Relaxed structures from a DFT study of SiH3 adsorbed on Si-terminated C54-TiSi2(111) precovered with 17.6 Si per nm²

They can include metastable forms and reference structures, such as a clean host or a free molecule. Learned potentials proposed many of the starting structures, and made any amorphous part.

A slab (H3Si73Ti24), relaxed in rev-vdW-DF2 with the first 30 atoms held:
100
Lattice="11.8869 0 0 -3.2621 11.4608 0 0 0 27.5" pbc="T T F"
Si 0.07 2.651 6
Si 6.014 2.651 6
Si 2.945 6.471 6
Si 8.889 6.471 6
Si -0.123 10.292 6
Si 5.82 10.292 6
Si 3.042 1.896 6.934
Si 8.986 1.896 6.934
Si -0.026 5.716 6.934
Si 5.917 5.716 6.934
Si 2.849 9.536 6.934
Si 8.792 9.536 6.934
Ti 5.072 0.384 7.256
Ti 11.016 0.384 7.256
Ti 2.004 4.204 7.256
Ti 7.947 4.204 7.256
Ti -1.065 8.024 7.256
Ti 4.879 8.024 7.256
Ti -0.968 3.448 8.19
Ti 4.975 3.448 8.19
Ti 1.907 7.269 8.19
Ti 7.85 7.269 8.19
Ti -1.162 11.089 8.19
Ti 4.782 11.089 8.19
Si 1.062 1.936 8.512
Si 7.005 1.936 8.512
Si 3.937 5.757 8.512
Si 9.88 5.757 8.512
Si 0.868 9.577 8.512
Si 6.812 9.577 8.512
Si 4.004 1.206 9.412
Si 9.946 1.2 9.436
Si 0.952 5.041 9.425
Si 6.853 5.024 9.439
Si -2.126 8.829 9.406
Si 3.807 8.857 9.427
Si 2.897 3.46 9.683
Si 8.837 3.472 9.73
Si -0.146 7.277 9.706
Si 5.759 7.289 9.695
Si 2.707 11.116 9.714
Si 8.652 11.07 9.685
Si 0.003 2.693 10.643
Si 2.872 6.538 10.585
Si 8.819 6.501 10.597
Si -0.234 10.301 10.612
Si 5.936 2.704 10.656
Si 5.687 10.299 10.675
Ti 7.736 8.77 10.943
Ti 2.014 1.129 11.007
Ti -1.034 4.987 11.026
Ti 1.79 8.851 11.008
Ti 7.946 1.172 11.08
Ti 4.873 5.008 11.102
Ti 4.879 0.394 11.929
Ti 10.947 0.375 11.938
Ti 1.913 4.206 11.931
Ti -1.141 8.009 11.934
Ti 4.809 8.006 11.999
Si 3.906 2.718 12.055
Si 9.89 2.711 12.077
Ti 7.824 4.168 12.064
Si 6.861 6.566 12.068
Si -2.234 10.26 12.077
Si 0.996 6.609 12.207
Si 3.682 10.367 12.226
Si 0.903 1.987 13.017
Si 9.677 5.85 13.046
Si 6.761 9.67 13.052
Si 6.797 1.843 13.228
Si 3.428 5.955 13.187
Si 0.547 9.642 13.212
Si 2.641 8.22 13.324
Si 8.855 0.41 13.428
Si 8.671 8.136 13.36
Si 5.667 4.295 13.53
Si -0.058 4.858 13.512
Si 2.63 0.294 13.569
Si 4.342 1.71 14.403
Si 9.391 3.501 14.379
Si 3.045 3.711 14.425
Si 7.591 5.917 14.394
Si -2.935 11.008 14.355
Si 10.791 1.493 14.489
Si -0.328 7.073 14.467
Si 5.34 6.734 14.596
Si 3.823 10.518 14.668
Si 0.762 3.266 15.008
Si 5.649 8.987 15.018
Si 7.166 3.363 15.162
Si 1.814 9.289 15.281
Si 9.801 5.612 15.543
Si 8.082 9.049 15.487
Si 6.311 1.17 15.619
Si 3.549 5.647 15.746
Si 1.554 7.034 15.97
Si 0.692 6.848 18.155
H -0.541 7.687 18.273
H 0.345 5.427 18.468
H 1.702 7.318 19.154

A slab (H3Si73Ti24), relaxed in rev-vdW-DF2 with the first 30 atoms held:
100
Lattice="11.8869 0 0 -3.2621 11.4608 0 0 0 27.5" pbc="T T F"
Si 0.07 2.651 6
Si 6.014 2.651 6
Si 2.945 6.471 6
Si 8.889 6.471 6
Si -0.123 10.292 6
Si 5.82 10.292 6
Si 3.042 1.896 6.934
Si 8.986 1.896 6.934
Si -0.026 5.716 6.934
Si 5.917 5.716 6.934
Si 2.849 9.536 6.934
Si 8.792 9.536 6.934
Ti 5.072 0.384 7.256
Ti 11.016 0.384 7.256
Ti 2.004 4.204 7.256
Ti 7.947 4.204 7.256
Ti -1.065 8.024 7.256
Ti 4.879 8.024 7.256
Ti -0.968 3.448 8.19
Ti 4.975 3.448 8.19
Ti 1.907 7.269 8.19
Ti 7.85 7.269 8.19
Ti -1.162 11.089 8.19
Ti 4.782 11.089 8.19
Si 1.062 1.936 8.512
Si 7.005 1.936 8.512
Si 3.937 5.757 8.512
Si 9.88 5.757 8.512
Si 0.868 9.577 8.512
Si 6.812 9.577 8.512
Si 3.999 1.212 9.412
Si 9.955 1.213 9.437
Si 0.947 5.023 9.441
Si 6.863 5.016 9.427
Si -2.133 8.835 9.408
Si 3.801 8.848 9.419
Si 2.918 3.453 9.721
Si 8.852 3.481 9.742
Si -0.14 7.27 9.694
Si 5.75 7.274 9.699
Si 2.698 11.112 9.688
Si 8.644 11.082 9.693
Si 5.911 2.689 10.619
Si 2.868 6.53 10.62
Si 8.828 6.482 10.618
Si -0.245 10.299 10.61
Si -0.006 2.703 10.658
Si 5.703 10.317 10.652
Ti 7.725 8.762 10.949
Ti 2.045 1.15 11.047
Ti 1.804 8.846 11.028
Ti 7.953 1.201 11.054
Ti -0.992 5.024 11.138
Ti 4.887 4.986 11.062
Ti 4.872 0.338 11.902
Ti 10.87 0.391 11.946
Ti 1.918 4.177 11.945
Ti -1.194 8.017 11.884
Ti 7.817 4.189 12.041
Ti 4.758 7.992 12.026
Si -2.275 10.314 12.049
Si 6.84 6.553 12.062
Si 3.709 10.399 12.088
Si 3.979 2.704 12.214
Si 9.886 2.766 12.159
Si 0.984 6.638 12.175
Si 0.861 1.962 13.026
Si 6.696 9.687 13.044
Si 6.624 1.874 13.118
Si 3.528 5.911 13.128
Si 9.819 5.923 13.232
Si 0.51 9.597 13.16
Si 8.588 8.126 13.303
Si 8.746 0.448 13.418
Si 2.624 8.362 13.47
Si 2.625 0.278 13.636
Si 5.625 4.119 13.556
Si 0.06 4.937 13.683
Si 7.512 5.731 14.332
Si -2.963 11.044 14.3
Si 10.762 1.569 14.494
Si 3.274 3.468 14.518
Si 9.089 3.451 14.493
Si 5.33 6.749 14.541
Si 3.932 10.364 14.529
Si -0.915 8.021 14.551
Si 1.453 6.664 14.81
Si 0.838 3.219 15.024
Si 5.763 8.95 15.111
Si 6.016 0.833 15.247
Si 3.724 1.321 15.424
Si 6.907 3.017 15.375
Si 1.162 8.945 15.539
Si 8.245 9.043 15.481
Si 3.48 5.573 15.646
Si 9.573 5.568 15.635
H 1.311 0.455 17.281
Si 2.702 0.961 17.51
H 2.635 2.234 18.291
H 0.204 11.403 18.291
